Relaxed structures from a DFT study of Au on Al's site in InAl7N8 (Cm)

They can include metastable forms and reference structures, such as a clean host or a free molecule. Learned potentials proposed many of the starting structures, and made any amorphous part.

A periodic cell (Al27AuIn4N32, atomic moments summing to 1.5 μB), relaxed in r2SCAN:
64
Lattice="-5.0701 6.3149 5.4776 5.0701 6.3149 -5.4776 -5.1002 6.3149 -5.4806" pbc="T T T"
Al -0.024 10.956 -8.2
N -0.745 9.416 -7.449
Al -2.622 9.466 -7.321
Al -2.544 12.584 -7.278
Al -2.694 15.812 -7.303
N -0.664 12.314 -7.11
In -5.082 6.335 -5.461
N -2.975 6.322 -5.476
Al -0.033 6.315 -5.459
N 1.91 6.316 -5.454
N -3.159 9.482 -5.461
In -0.026 9.506 -5.501
N 2.076 9.498 -5.481
N -2.999 12.633 -5.451
Al -0.025 12.586 -5.375
Al -5.12 15.798 -5.426
N -3.179 15.792 -5.44
N -5.835 8.085 -4.651
Al -2.507 7.901 -4.564
N -0.635 7.792 -4.485
Al 2.48 7.915 -4.537
N -5.747 10.977 -4.491
Al -2.549 11.056 -4.514
Al -2.548 14.21 -4.523
N -5.762 14.331 -4.469
N -5.76 17.269 -4.462
N -0.686 11.137 -4.405
Al -5.09 11.103 -2.76
N -3.183 4.708 -2.724
N 1.883 4.739 -2.725
Al -0.02 4.751 -2.75
N -2.94 7.907 -2.717
Al -0.023 7.872 -2.729
N 1.906 7.866 -2.701
N -3.186 11.039 -2.705
Al -0.021 11.08 -2.694
Al -5.098 14.212 -2.733
N -3.184 14.226 -2.715
Au -5.152 7.797 -2.613
N -0.703 6.303 -1.972
N -5.913 9.699 -1.929
N -0.719 12.643 -1.942
Al -2.501 3.157 -1.828
N -0.585 3.174 -1.844
Al -2.586 6.28 -1.815
Al -2.461 9.507 -1.809
N -0.547 9.479 -1.794
Al -7.592 12.636 -1.835
Al -2.602 12.64 -1.819
N -5.671 12.654 -1.825
Al -0.001 3.225 -0.009
N -3.149 6.316 0.033
In 0.004 6.349 -0.022
In -5.076 9.459 -0.033
N -2.966 9.478 0.003
Al -7.61 11.056 0.948
Al -2.529 4.74 0.957
N -5.739 7.78 1.009
Al -2.537 7.898 0.953
Al -2.541 11.058 0.954
N -5.736 11.161 0.99
N -3.196 4.777 2.756
Al -5.093 7.885 2.757
N -3.184 7.877 2.757

A periodic cell (Al27AuIn4N32, charge +2), relaxed in r2SCAN:
64
Lattice="-5.0701 6.3149 5.4776 5.0701 6.3149 -5.4776 -5.1002 6.3149 -5.4806" pbc="T T T"
Al 0.007 10.942 -8.226
N -0.737 9.444 -7.439
Al -2.617 9.468 -7.322
Al -2.564 12.598 -7.298
Al -2.736 15.821 -7.315
N -0.588 12.41 -7.163
In -5.086 6.35 -5.476
N -2.986 6.323 -5.483
Al -0.031 6.326 -5.462
N 1.919 6.331 -5.453
N -3.158 9.482 -5.458
In -0.015 9.502 -5.492
N 2.094 9.496 -5.48
N -2.968 12.635 -5.474
N -3.167 15.797 -5.457
Al -5.119 15.809 -5.437
Al -2.521 7.897 -4.588
N -5.817 8.127 -4.573
N -0.653 7.796 -4.476
Al 2.451 7.922 -4.536
N -5.738 11.002 -4.503
Al -2.54 11.056 -4.524
Al -2.541 14.218 -4.527
N -5.75 14.346 -4.472
N -5.75 17.29 -4.472
N -0.676 11.153 -4.427
Al -0.013 4.749 -2.75
Al -5.073 11.141 -2.788
N -3.169 4.697 -2.728
N 1.9 4.751 -2.725
N -3.027 7.847 -2.7
Al -0.02 7.875 -2.73
N 1.913 7.872 -2.706
N -3.182 11.037 -2.714
Al -0.024 11.087 -2.705
Al -5.093 14.228 -2.733
N -3.183 14.224 -2.726
Au -5.164 7.865 -2.636
N -0.704 6.309 -1.979
N -5.901 9.66 -1.996
N -0.717 12.661 -1.948
Al -2.497 3.144 -1.834
N -0.578 3.173 -1.835
Al -2.574 6.231 -1.789
Al -2.466 9.52 -1.803
N -0.56 9.477 -1.81
Al -7.595 12.646 -1.843
Al -2.604 12.648 -1.826
N -5.671 12.652 -1.823
Al 0.018 3.268 -0.02
N -3.137 6.318 0.037
In 0.019 6.375 -0.032
In -5.075 9.482 -0.031
N -2.971 9.484 -0.003
Al -5.061 6.287 0.124
Al -7.617 11.059 0.939
Al -2.534 11.065 0.948
Al -2.521 4.749 0.958
N -5.728 7.797 0.996
Al -2.528 7.905 0.954
N -5.735 11.167 0.983
N -3.192 4.78 2.754
Al -5.077 7.899 2.751
N -3.174 7.886 2.754

A periodic cell (Al27AuIn4N32, charge +4), relaxed in r2SCAN:
64
Lattice="-5.0701 6.3149 5.4776 5.0701 6.3149 -5.4776 -5.1002 6.3149 -5.4806" pbc="T T T"
Al -0.027 11.002 -8.151
N -0.75 9.459 -7.427
Al -2.62 9.466 -7.319
Al -2.598 12.599 -7.251
Al -3.326 15.781 -7.238
N -0.719 12.412 -7.09
In -0.03 9.552 -5.496
N -2.966 6.346 -5.431
N 1.904 6.297 -5.445
N -3.162 9.477 -5.433
N 2.088 9.496 -5.449
N -3.015 12.64 -5.416
N -3.204 15.794 -5.383
Al -0.033 12.597 -5.329
Al -5.153 15.819 -5.294
Al -2.444 7.918 -4.561
N -0.57 7.787 -4.511
Al 2.136 7.892 -4.526
Al -2.539 11.069 -4.509
Al -2.562 14.213 -4.487
N -5.735 10.961 -4.445
N -0.692 11.155 -4.382
N -5.779 14.334 -4.412
N -5.77 17.336 -4.401
N -5.899 8.596 -3.466
Al -4.936 11.324 -2.858
Al -0.004 4.73 -2.767
N -3.186 4.732 -2.694
N 1.877 4.739 -2.702
Al -0.121 7.824 -2.726
N 1.826 7.844 -2.677
N -2.738 7.97 -2.675
N -3.134 11.054 -2.668
Al -0.016 11.165 -2.699
N -3.195 14.236 -2.68
Al -5.096 14.251 -2.69
Au -4.703 7.682 -2.263
N -0.669 6.249 -1.953
N -0.708 12.693 -1.899
Al -2.519 3.166 -1.811
N -0.596 3.182 -1.836
Al -2.506 6.235 -1.765
Al -2.358 9.558 -1.762
Al -7.592 12.639 -1.811
N -5.673 12.624 -1.811
Al -2.578 12.687 -1.785
N -0.385 9.515 -1.743
Al 0.069 3.368 -0.116
In 0.003 6.398 -0.004
In -5.009 9.431 0.031
N -2.914 9.494 0.02
In -10.109 12.602 0.003
Al -5.104 12.599 0.007
N -3.142 6.309 0.058
N -0.839 1.85 0.889
N -5.744 11.124 0.943
Al -2.536 4.734 0.997
N -5.75 7.795 1.026
Al -2.535 7.883 0.992
Al -7.621 11.049 0.978
Al -2.539 11.084 1.003
N -3.166 4.765 2.799
Al -5.078 7.909 2.777
N -3.181 7.871 2.783

A periodic cell (Al27AuIn4N32, charge -2), relaxed in r2SCAN:
64
Lattice="-5.0701 6.3149 5.4776 5.0701 6.3149 -5.4776 -5.1002 6.3149 -5.4806" pbc="T T T"
Al -0.053 11 -8.193
N -0.759 9.417 -7.466
Al -2.636 9.477 -7.325
Al -2.577 12.607 -7.282
Al -2.693 15.802 -7.299
N -0.784 12.254 -7.075
N -2.972 6.32 -5.479
N 1.887 6.3 -5.458
N -3.173 9.484 -5.47
In -0.046 9.524 -5.514
N 2.047 9.507 -5.481
In -5.094 6.352 -5.423
N -3.043 12.642 -5.433
Al -0.057 12.599 -5.413
Al -5.133 15.803 -5.419
N -3.209 15.786 -5.419
Al -2.49 7.909 -4.56
N -0.613 7.789 -4.528
Al 2.485 7.909 -4.525
N -5.766 10.959 -4.482
Al -2.574 11.061 -4.511
Al -2.569 14.211 -4.516
N -5.782 14.327 -4.469
N -5.78 17.262 -4.459
N -0.708 11.145 -4.399
Al -0.037 4.743 -2.753
N -3.195 4.713 -2.722
N 1.855 4.735 -2.732
Al -0.093 7.877 -2.733
N 1.842 7.87 -2.701
N -2.75 7.971 -2.744
Al -5.129 11.049 -2.73
N -3.205 11.05 -2.698
Al -0.031 11.09 -2.69
Al -5.111 14.212 -2.735
N -3.198 14.231 -2.704
Au -4.922 7.675 -2.547
N -0.709 6.278 -1.962
N -5.974 9.713 -1.888
N -0.73 12.636 -1.935
Al -2.514 3.168 -1.817
N -0.601 3.173 -1.847
Al -2.617 6.338 -1.846
Al -2.456 9.515 -1.812
N -0.537 9.509 -1.776
Al -7.598 12.626 -1.836
Al -2.61 12.64 -1.811
N -5.681 12.661 -1.839
In -5.092 9.42 -0.082
Al -0.039 3.172 0.019
N -3.157 6.313 0.037
In -0.031 6.33 -0.014
N -2.972 9.481 0.009
Al -5.113 12.611 0.007
N -0.786 1.74 0.804
Al -7.613 11.05 0.947
Al -2.546 4.734 0.961
N -5.764 7.773 1.024
Al -2.557 7.9 0.95
N -5.743 11.146 0.991
Al -2.559 11.058 0.956
N -3.219 4.786 2.748
Al -5.116 7.878 2.765
N -3.2 7.877 2.76

A periodic cell (Al27AuIn4N32, charge -1, atomic moments summing to 0.8 μB), relaxed in r2SCAN:
64
Lattice="-5.0701 6.3149 5.4776 5.0701 6.3149 -5.4776 -5.1002 6.3149 -5.4806" pbc="T T T"
Al -0.052 10.991 -8.185
N -0.757 9.416 -7.456
Al -2.633 9.469 -7.321
Al -2.553 12.603 -7.281
Al -2.738 15.796 -7.3
N -0.73 12.318 -7.107
N -2.984 6.323 -5.474
N 1.893 6.301 -5.455
N -3.172 9.475 -5.461
In -0.045 9.518 -5.507
N 2.051 9.503 -5.479
In -5.099 6.348 -5.434
N -3.025 12.635 -5.437
Al -0.055 12.589 -5.407
Al -5.133 15.802 -5.415
N -3.201 15.788 -5.421
N -0.613 7.784 -4.517
Al -2.488 7.9 -4.546
Al 2.445 7.909 -4.52
N -5.767 10.964 -4.486
Al -2.57 11.056 -4.51
Al -2.565 14.206 -4.517
N -5.78 14.327 -4.466
N -5.775 17.268 -4.455
N -0.706 11.143 -4.399
Al -0.025 4.734 -2.75
N -3.198 4.715 -2.719
N 1.868 4.733 -2.728
N -2.786 7.923 -2.722
Al -0.087 7.866 -2.728
N 1.844 7.862 -2.698
N -3.204 11.036 -2.697
Al -5.118 11.062 -2.749
Al -0.034 11.086 -2.688
Al -5.113 14.208 -2.73
N -3.199 14.224 -2.706
Au -5.001 7.853 -2.649
N -0.692 6.267 -1.959
N -5.981 9.682 -1.916
N -0.732 12.643 -1.93
Al -2.52 3.162 -1.82
N -0.602 3.163 -1.839
Al -2.581 6.306 -1.829
Al -2.455 9.494 -1.815
N -0.537 9.499 -1.776
Al -7.605 12.63 -1.834
N -5.685 12.642 -1.832
Al -2.616 12.634 -1.813
In -5.095 9.438 -0.062
Al -0.025 3.198 0.009
N -3.163 6.315 0.03
In -0.012 6.338 -0.012
N -2.979 9.477 0.003
Al -5.11 12.614 0.011
N -0.794 1.759 0.834
Al -2.556 7.896 0.95
Al -2.548 4.739 0.959
N -5.755 7.775 1.015
Al -7.624 11.054 0.953
N -5.747 11.145 0.988
Al -2.555 11.052 0.958
N -3.217 4.782 2.754
Al -5.109 7.878 2.76
N -3.198 7.874 2.759

A periodic cell (Al27AuIn4N32, charge +1, atomic moments summing to 0.8 μB), relaxed in r2SCAN:
64
Lattice="-5.0701 6.3149 5.4776 5.0701 6.3149 -5.4776 -5.1002 6.3149 -5.4806" pbc="T T T"
Al -0.009 10.939 -8.205
N -0.741 9.419 -7.439
Al -2.619 9.46 -7.318
Al -2.558 12.578 -7.281
Al -2.726 15.808 -7.31
N -0.644 12.346 -7.131
In -5.089 6.344 -5.461
N -2.985 6.323 -5.473
Al -0.029 6.315 -5.458
N 1.916 6.319 -5.451
N -3.158 9.481 -5.456
In -0.02 9.502 -5.492
N 2.086 9.493 -5.478
Al -5.087 9.566 -5.488
N -2.988 12.632 -5.456
Al -0.006 12.585 -5.362
Al -5.12 15.8 -5.429
N -3.172 15.792 -5.447
Al -2.507 7.899 -4.565
N -5.829 8.115 -4.579
N -0.637 7.788 -4.483
Al 2.452 7.915 -4.529
N -5.742 10.993 -4.499
Al -2.544 11.057 -4.515
Al -2.547 14.209 -4.524
N -5.76 14.338 -4.467
N -5.756 17.277 -4.462
N -0.68 11.142 -4.409
Al -5.075 11.118 -2.783
N -3.177 4.701 -2.724
Al -0.017 4.742 -2.747
N 1.887 4.734 -2.723
N -2.959 7.89 -2.708
Al -0.029 7.869 -2.728
N 1.9 7.86 -2.7
N -3.182 11.038 -2.707
Al -0.022 11.079 -2.693
Al -5.097 14.212 -2.731
N -3.185 14.223 -2.718
Au -5.236 7.81 -2.619
N -0.702 6.297 -1.978
N -5.904 9.658 -1.989
N -0.718 12.652 -1.936
Al -2.5 3.149 -1.827
N -0.582 3.164 -1.831
Al -2.579 6.264 -1.806
Al -2.463 9.508 -1.807
N -0.551 9.477 -1.797
Al -7.596 12.636 -1.835
N -5.673 12.638 -1.82
Al -2.605 12.642 -1.82
N -3.144 6.313 0.035
In 0.011 6.365 -0.03
In -5.079 9.466 -0.039
N -2.973 9.48 0.001
Al -7.618 11.055 0.946
Al -2.523 4.741 0.958
N -5.733 7.784 1.003
Al -2.536 7.899 0.954
Al -2.54 11.056 0.956
N -5.737 11.153 0.984
N -3.193 4.775 2.758
Al -5.084 7.888 2.756
N -3.179 7.875 2.758

A periodic cell (Al27AuIn4N32, charge +1, atomic moments summing to 2.3 μB), relaxed in r2SCAN:
64
Lattice="-5.0701 6.3149 5.4776 5.0701 6.3149 -5.4776 -5.1002 6.3149 -5.4806" pbc="T T T"
Al -0.019 10.968 -8.22
N -0.747 9.447 -7.44
Al -2.629 9.465 -7.317
Al -2.582 12.601 -7.287
Al -2.724 15.807 -7.289
N -0.671 12.415 -7.171
N -2.976 6.319 -5.477
Al -0.035 6.31 -5.453
N 1.905 6.305 -5.456
N -3.166 9.472 -5.456
In -0.011 9.494 -5.496
N 2.094 9.483 -5.477
N -2.995 12.629 -5.455
In -5.097 12.653 -5.483
Al -0.022 12.606 -5.376
Al -5.125 15.792 -5.426
N -3.187 15.791 -5.433
Al -2.495 7.896 -4.58
N -5.841 8.035 -4.638
N -0.63 7.79 -4.481
Al 2.454 7.892 -4.535
N -5.748 10.957 -4.478
Al -2.553 11.051 -4.519
Al -2.555 14.21 -4.521
N -5.763 14.328 -4.463
N -5.762 17.271 -4.468
N -0.683 11.144 -4.439
Al -5.086 11.102 -2.753
N -3.187 4.716 -2.716
Al -0.019 4.749 -2.736
N 1.885 4.741 -2.721
Au -5.084 7.893 -2.664
N -2.93 7.906 -2.72
Al -0.023 7.873 -2.724
N 1.902 7.87 -2.704
N -3.188 11.03 -2.706
Al -0.02 11.078 -2.716
Al -5.101 14.222 -2.729
N -3.191 14.226 -2.714
N -0.694 6.305 -1.959
N -0.728 12.637 -1.966
N -5.917 9.672 -1.884
Al -2.504 3.151 -1.829
N -0.587 3.164 -1.835
Al -2.565 6.266 -1.802
Al -2.446 9.517 -1.801
N -0.541 9.482 -1.802
Al -7.593 12.636 -1.837
N -5.674 12.649 -1.819
Al -2.611 12.639 -1.824
Al 0.002 3.216 -0.008
N -3.153 6.312 0.028
In -5.064 9.477 0.02
N -2.962 9.474 0.004
Al -2.529 4.733 0.96
N -5.744 7.785 1.006
Al -2.535 7.894 0.957
Al -7.617 11.053 0.951
Al -2.54 11.055 0.956
N -5.745 11.169 1.008
N -3.19 4.772 2.757
Al -5.092 7.881 2.753
N -3.183 7.876 2.758
In -5.046 6.3 5.45

A periodic cell (Al27AuIn4N32, charge +3, atomic moments summing to 0.8 μB), relaxed in r2SCAN:
64
Lattice="-5.0701 6.3149 5.4776 5.0701 6.3149 -5.4776 -5.1002 6.3149 -5.4806" pbc="T T T"
Al 0.007 10.949 -8.236
N -0.733 9.455 -7.438
Al -2.617 9.469 -7.325
Al -2.586 12.599 -7.301
Al -2.754 15.812 -7.301
N -0.603 12.452 -7.186
N -2.989 6.325 -5.481
Al -0.031 6.321 -5.463
N 1.917 6.32 -5.456
N -3.153 9.483 -5.461
In -0.009 9.497 -5.491
N 2.114 9.484 -5.471
Al -5.061 9.585 -5.518
N -2.972 12.632 -5.473
Al -5.121 15.803 -5.438
N -3.172 15.796 -5.45
Al -2.512 7.9 -4.6
N -5.823 8.117 -4.563
N -0.647 7.794 -4.478
Al 2.424 7.897 -4.528
N -5.738 10.982 -4.49
Al -2.537 11.054 -4.524
Al -2.549 14.218 -4.523
N -5.752 14.341 -4.465
N -5.755 17.29 -4.476
N -0.667 11.155 -4.439
Al -5.055 11.148 -2.782
N -3.174 4.703 -2.724
N 1.896 4.75 -2.725
Al -0.016 4.751 -2.748
Au -5.161 7.903 -2.659
N -3.03 7.865 -2.712
Al -0.022 7.878 -2.729
N 1.907 7.871 -2.703
N -3.174 11.036 -2.714
Al -0.019 11.083 -2.712
Al -5.087 14.228 -2.73
N -3.183 14.228 -2.721
N -0.708 6.313 -1.975
N -5.899 9.649 -1.977
N -0.717 12.659 -1.959
Al -2.494 3.145 -1.838
N -0.576 3.172 -1.834
Al -2.578 6.234 -1.788
Al -2.455 9.529 -1.799
N -0.553 9.479 -1.811
Al -7.594 12.647 -1.842
N -5.672 12.649 -1.821
Al -2.605 12.651 -1.828
N -3.139 6.315 0.034
In 0.014 6.369 -0.026
In -5.064 9.485 -0.003
N -2.967 9.48 -0.001
Al -5.059 6.297 0.122
Al -7.624 11.058 0.942
Al -2.537 11.062 0.95
Al -2.523 4.748 0.962
N -5.736 7.798 0.996
Al -2.531 7.901 0.959
N -5.742 11.17 0.986
Al -5.074 7.899 2.747
N -3.18 4.773 2.758
N -3.173 7.885 2.756
In -5.052 6.329 5.457

A periodic cell (Al27AuIn4N32), relaxed in r2SCAN:
64
Lattice="-5.0701 6.3149 5.4776 5.0701 6.3149 -5.4776 -5.1002 6.3149 -5.4806" pbc="T T T"
Al -0.038 11.038 -8.167
N -0.752 9.467 -7.417
Al -2.651 9.488 -7.302
Al -2.527 12.624 -7.265
N -0.609 12.626 -7.26
Al -2.646 15.798 -7.272
N -3.301 9.665 -5.551
In -5.065 6.326 -5.476
N 2.067 9.451 -5.457
N 1.936 6.308 -5.442
In -0.068 9.425 -5.448
In -5.091 12.609 -5.429
Al -0.05 12.607 -5.409
N -2.989 12.651 -5.441
Al -5.125 15.791 -5.403
N -3.186 15.767 -5.421
Al 2.526 7.883 -4.497
Al -2.58 11.052 -4.508
Al -2.55 14.206 -4.5
Au -2.628 7.711 -4.373
N -0.501 7.662 -4.399
N -5.746 8.004 -4.428
N -5.807 10.934 -4.433
N -0.698 11.13 -4.445
N -5.764 14.318 -4.444
N -5.738 17.277 -4.439
N -3.194 4.734 -2.695
Al -0.024 4.747 -2.697
N 1.89 4.782 -2.704
Al -5.149 7.935 -2.65
N 1.909 7.875 -2.675
Al -5.11 11.022 -2.712
N -3.196 11.038 -2.688
Al -0.033 11.056 -2.708
Al -5.105 14.228 -2.707
N -3.196 14.231 -2.701
Al 0.005 7.853 -2.627
N -3.256 7.979 -2.369
N -0.725 6.298 -1.903
N -5.84 9.497 -1.916
Al -7.565 12.609 -1.935
N -0.725 12.626 -1.947
Al -2.531 3.154 -1.808
N -0.625 3.151 -1.808
N -0.579 9.47 -1.776
N -5.652 12.625 -1.825
Al -2.614 12.638 -1.817
Al -2.606 6.306 -1.749
Al -2.491 9.535 -1.732
N -8.022 12.419 -0.181
Al -0.058 3.181 0.041
In -5.054 9.44 0.014
Al -5.073 12.543 0.018
N -3.175 6.298 0.085
N -2.953 9.507 0.086
Al -2.572 4.708 0.968
N -5.746 7.766 1.033
Al -2.54 7.901 0.974
Al -7.59 10.997 0.978
N -5.728 11.12 1.032
Al -2.521 11.073 0.997
N -3.204 4.729 2.753
Al -5.102 7.879 2.772
N -3.186 7.88 2.772

A periodic cell (Al27AuIn4N32, charge -1, atomic moments summing to 0.8 μB), relaxed in r2SCAN:
64
Lattice="-5.0701 6.3149 5.4776 5.0701 6.3149 -5.4776 -5.1002 6.3149 -5.4806" pbc="T T T"
Al -0.022 11.038 -8.202
N -0.734 9.47 -7.459
Al -2.634 9.501 -7.326
Al -2.516 12.625 -7.29
N -0.607 12.612 -7.284
Al -2.629 15.8 -7.291
N -3.266 9.711 -5.601
In -5.036 6.346 -5.492
Al -5.109 9.499 -5.462
In -0.051 9.454 -5.492
N 2.09 9.46 -5.489
In -5.07 12.612 -5.469
N -2.969 12.665 -5.463
Al -0.026 12.617 -5.438
Al -5.102 15.79 -5.433
N -3.165 15.753 -5.439
N -0.4 7.711 -4.461
Al 2.528 7.89 -4.528
N -5.75 8.018 -4.456
N -5.777 10.941 -4.461
Al -2.559 11.056 -4.545
N -0.677 11.15 -4.467
Al -2.528 14.209 -4.522
N -5.745 14.315 -4.474
N -5.717 17.278 -4.473
Au -2.601 7.704 -4.343
N -3.18 4.717 -2.711
Al -0.005 4.755 -2.729
N 1.906 4.79 -2.747
Al -5.136 7.926 -2.679
Al 0.023 7.86 -2.683
N 1.934 7.878 -2.693
Al -5.091 11.023 -2.737
N -3.175 11.037 -2.715
Al -0.011 11.063 -2.731
Al -5.089 14.226 -2.735
N -3.177 14.226 -2.721
N -3.295 7.959 -2.323
N -0.702 12.63 -1.966
N -0.71 6.306 -1.938
N -5.827 9.501 -1.942
Al -7.558 12.604 -1.928
N -5.638 12.625 -1.853
Al -2.505 3.153 -1.83
N -0.598 3.153 -1.839
Al -2.602 6.31 -1.787
Al -2.481 9.511 -1.771
N -0.561 9.472 -1.807
Al -2.586 12.632 -1.842
N -8.034 12.37 -0.198
In -5.027 9.451 -0.017
Al -5.057 12.568 -0.004
N -3.109 12.617 -0.001
N -3.152 6.288 0.067
N -2.927 9.509 0.063
Al -2.543 4.705 0.941
Al -2.522 7.896 0.948
N -5.72 7.778 1.007
Al -7.585 11.006 0.954
N -5.712 11.13 1.003
Al -2.494 11.079 0.962
N -3.182 4.723 2.719
N -3.163 7.88 2.75
Al -5.077 7.877 2.75

A periodic cell (Al27AuIn4N32, charge -2), relaxed in r2SCAN:
64
Lattice="-5.0701 6.3149 5.4776 5.0701 6.3149 -5.4776 -5.1002 6.3149 -5.4806" pbc="T T T"
Al -0.031 11.03 -8.199
N -0.75 9.464 -7.46
Al -2.649 9.493 -7.324
Al -2.522 12.615 -7.273
N -0.622 12.592 -7.277
Al -2.633 15.792 -7.272
N -3.293 9.725 -5.613
In -5.047 6.37 -5.463
In -0.068 9.463 -5.491
N 2.087 9.481 -5.502
In -5.078 12.606 -5.471
Al -0.028 12.613 -5.437
N -2.977 12.653 -5.444
N -3.173 15.741 -5.422
Al -5.108 15.789 -5.425
N -0.206 7.734 -4.467
Al 2.41 7.882 -4.518
N -5.838 8.02 -4.451
N -5.78 10.941 -4.453
Al -2.571 11.039 -4.534
N -0.689 11.156 -4.457
Al -2.537 14.202 -4.514
N -5.751 14.308 -4.466
N -5.725 17.271 -4.463
Au -2.589 7.792 -4.313
N -3.191 4.71 -2.708
Al -0.017 4.757 -2.732
N 1.893 4.784 -2.747
Al -5.158 7.916 -2.694
Al 0.024 7.864 -2.693
Al -5.102 11.02 -2.728
N -3.187 11.026 -2.71
Al -0.015 11.056 -2.721
Al -5.101 14.216 -2.723
N -3.186 14.215 -2.712
N 1.941 7.867 -2.633
N -3.351 7.939 -2.273
N -0.706 12.624 -1.965
N -0.721 6.307 -1.938
N -5.835 9.501 -1.935
Al -7.582 12.593 -1.89
N -0.606 3.149 -1.845
Al -2.513 3.153 -1.827
Al -2.617 6.313 -1.799
Al -2.496 9.481 -1.78
N -0.571 9.467 -1.794
N -5.654 12.619 -1.843
Al -2.584 12.615 -1.835
N -8.084 12.349 -0.187
Al -0.039 3.164 0.032
In -5.029 9.453 -0.016
Al -5.059 12.58 0.008
N -3.099 12.572 -0.016
N -3.155 6.278 0.075
N -2.93 9.495 0.071
Al -2.547 4.697 0.947
N -5.726 7.775 1.007
Al -2.529 7.883 0.953
Al -7.608 11.024 0.951
N -5.728 11.132 1.004
Al -2.494 11.068 0.961
N -3.189 4.708 2.722
Al -5.085 7.868 2.753
N -3.174 7.871 2.754

A periodic cell (Al27AuIn4N32, charge -2), relaxed in r2SCAN:
64
Lattice="-5.0701 6.3149 5.4776 5.0701 6.3149 -5.4776 -5.1002 6.3149 -5.4806" pbc="T T T"
Al -0.028 11.01 -8.196
N -0.753 9.446 -7.461
Al -2.652 9.473 -7.312
Al -2.519 12.601 -7.277
N -0.615 12.581 -7.281
Al -2.632 15.772 -7.278
N -3.282 9.685 -5.594
In -5.051 6.351 -5.465
In -0.081 9.434 -5.487
N 2.076 9.457 -5.496
In -5.073 12.591 -5.471
Al -5.126 9.465 -5.449
N -2.972 12.634 -5.447
Al -0.028 12.595 -5.437
N -3.171 15.719 -5.425
Al -5.105 15.774 -5.426
N -0.288 7.717 -4.462
Al 2.432 7.872 -4.519
N -5.837 8.013 -4.454
N -5.78 10.925 -4.456
Al -2.571 11.019 -4.54
N -0.689 11.139 -4.461
Al -2.534 14.181 -4.516
N -5.751 14.293 -4.47
N -5.723 17.256 -4.464
Au -2.704 7.571 -4.259
N -3.191 4.676 -2.695
Al -0.015 4.739 -2.727
N 1.896 4.767 -2.741
Al 0.017 7.846 -2.698
Al -5.142 7.9 -2.701
Al -5.101 11.003 -2.731
N -3.185 11.012 -2.711
Al -0.016 11.043 -2.726
Al -5.1 14.203 -2.726
N -3.185 14.197 -2.716
N 1.934 7.85 -2.647
N -3.332 7.956 -2.253
N -0.71 12.609 -1.964
N -0.719 6.288 -1.935
N -5.833 9.483 -1.938
Al -7.575 12.571 -1.919
Al -2.515 3.127 -1.82
N -0.606 3.129 -1.843
Al -2.617 6.297 -1.801
Al -2.485 9.491 -1.76
N -0.567 9.456 -1.796
N -5.65 12.604 -1.848
Al -2.589 12.602 -1.834
N -8.081 12.292 -0.229
In -5.032 9.438 -0.017
Al -5.069 12.571 0.014
N -3.107 12.568 -0.008
N -3.154 6.265 0.07
N -2.932 9.487 0.079
Al -2.547 4.68 0.938
N -5.724 7.759 1.006
Al -2.529 7.871 0.952
Al -7.607 10.996 0.957
N -5.727 11.112 1.008
Al -2.496 11.058 0.969
N -3.189 4.686 2.711
Al -5.085 7.852 2.752
N -3.174 7.853 2.751
